Relaxed surfaces of GaOF (Pmn21)

Miller indices refer to the conventional cell with roughly a = 3.0 Å, b = 4.8 Å, c = 4.7 Å. A slab's termination, or an adsorbate's site, needn't be the most stable one. Unless it was free, the lattice is the bulk crystal's, which may come from another functional.

A (010) slab (6 F, 6 Ga and 6 O atoms), relaxed in r2SCAN:
18
Lattice="3.0415 0 0 0 4.6089 0 0 0 26.9201" pbc="T T F"
F 0 1.588 6.929
Ga 1.521 2.268 8.052
O 0 3.259 8.611
O 1.521 0.899 9.285
Ga 0 0.015 9.872
F 1.521 3.581 10.944
F 0 1.283 11.481
Ga 1.521 2.31 12.557
O 0 3.164 13.183
O 1.521 0.86 13.737
Ga 0 0.006 14.363
F 1.521 3.587 15.439
F 0 1.277 15.976
Ga 1.521 2.319 17.048
O 0 3.204 17.635
O 1.521 0.955 18.309
Ga 0 4.572 18.868
F 1.521 3.892 19.991
